Relaxed structures: Al0.5625Ga0.4375P/In0.3125Al0.5Ga0.1875As0.25P0.75 on AlP(001)

Each layer is strained to the substrate's lattice, and an alloy is one quasirandom cell.

Bulk In0.3125Al0.5Ga0.1875As0.25P0.75, strained in its (001) plane (8 Al, 4 As, 3 Ga, 5 In and 12 P atoms), relaxed in r2SCAN+rVV10:
32
Lattice="7.7259 0 0 0 7.7259 0 0 0 11.6087" pbc="T T T"
Al 0.063 0.056 0.719
Al 3.803 0.001 0.767
Al 0.017 3.824 0.76
Ga 3.844 3.841 0.81
As 5.797 0.111 2.102
P 5.814 3.758 2.097
P 1.934 0.006 2.2
P 1.908 3.851 2.186
Al 1.934 1.943 3.572
Al 5.793 1.984 3.607
Al 1.931 5.777 3.582
In 5.8 5.752 3.606
P 0.006 1.867 4.935
P 3.857 2.048 4.942
P 3.762 5.668 5.065
P 0.109 5.869 5.058
Al 0.016 0.042 6.412
In 3.85 0.035 6.433
In 0.013 3.829 6.511
Ga 3.846 3.81 6.513
As 1.823 0.095 7.991
As 5.9 0.076 7.969
P 2.025 3.769 7.984
P 5.702 3.782 7.975
Al 1.891 1.984 9.46
Ga 5.825 1.971 9.47
In 1.938 5.748 9.506
In 5.789 5.756 9.524
As 3.839 1.928 10.894
P 0.017 1.971 10.887
P 0.01 5.782 11.097
P 3.854 5.777 11.107

A superlattice of the two layers (27 Al, 5 As, 15 Ga, 6 In and 43 P atoms), relaxed in r2SCAN:
96
Lattice="7.7259 0 0 0 7.7259 0 0 0 33.7468" pbc="T T T"
Al 0.019 0.021 0.635
Al 3.845 0.015 0.633
Al 0.025 3.855 0.643
Ga 3.834 3.858 0.638
P 1.934 0.023 2.025
P 5.794 0.005 1.983
P 1.93 3.849 2.035
P 5.792 3.867 1.979
Al 1.935 1.935 3.408
Ga 5.791 1.94 3.36
Ga 1.933 5.797 3.375
Ga 5.793 5.795 3.357
P 7.715 1.935 4.748
P 3.868 5.801 4.738
P 7.721 5.8 4.735
P 3.875 1.934 4.752
Al 3.87 0 6.115
Al 7.721 0.001 6.113
Ga 3.87 3.872 6.108
Ga 7.721 3.872 6.107
P 1.933 0.001 7.479
P 1.932 3.865 7.477
P 5.796 3.864 7.483
P 5.795 7.724 7.485
Al 1.932 5.793 8.849
Al 1.933 1.934 8.851
Al 5.795 1.931 8.853
Ga 5.794 5.791 8.85
P -0.001 1.929 10.224
P 3.866 1.931 10.224
P 3.867 5.794 10.219
P 7.724 5.794 10.22
Ga 3.875 3.867 11.594
Al 7.719 3.865 11.587
Al 3.87 7.721 11.595
Al 7.722 7.72 11.597
P 1.931 3.865 12.938
P 5.799 3.86 12.977
P 1.936 7.712 12.954
P 5.793 7.72 12.976
Al 1.933 1.935 14.294
Ga 1.934 5.777 14.326
Ga 5.792 1.926 14.351
Ga 5.793 5.79 14.354
P 0.032 1.926 15.689
P 3.832 1.934 15.688
P 0.015 5.789 15.714
P 3.85 5.777 15.714
Al 3.799 0.002 17.048
Al 0.067 0.004 17.074
Al 0.022 3.847 17.067
Ga 3.841 3.844 17.092
As 5.778 0.084 18.419
P 5.809 3.774 18.398
P 1.915 3.866 18.495
P 1.952 7.708 18.524
Al 1.935 1.942 19.879
Al 5.79 1.982 19.906
In 5.788 5.743 19.945
Al 1.942 5.77 19.923
P 0.004 1.866 21.249
P 3.858 2.045 21.261
P 3.761 5.662 21.418
P 0.107 5.866 21.39
Al 0.015 0.044 22.745
In 3.849 0.039 22.777
In 0.011 3.823 22.848
Ga 3.844 3.797 22.858
As 1.818 0.096 24.338
As 5.903 0.078 24.317
P 2.021 3.766 24.333
P 5.702 3.781 24.324
Al 1.889 1.984 25.818
Ga 5.826 1.973 25.828
In 1.937 5.749 25.865
In 5.788 5.757 25.882
As 3.838 1.925 27.258
P 0.017 1.98 27.252
P 0.009 5.77 27.468
P 3.854 5.783 27.478
Al 0.061 0.059 28.681
Al 3.803 0.007 28.76
Al 0.016 3.819 28.765
Ga 3.845 3.84 28.789
As 5.813 0.127 30.084
P 5.801 3.753 30.104
P 1.913 0.019 30.177
P 1.923 3.847 30.189
Al 1.931 1.935 31.586
Al 5.794 1.976 31.628
Al 1.924 5.796 31.561
In 5.807 5.769 31.588
P 0.01 1.945 32.987
P 3.852 1.938 32.984
P 3.761 5.799 33.041
P 0.11 5.796 33.061
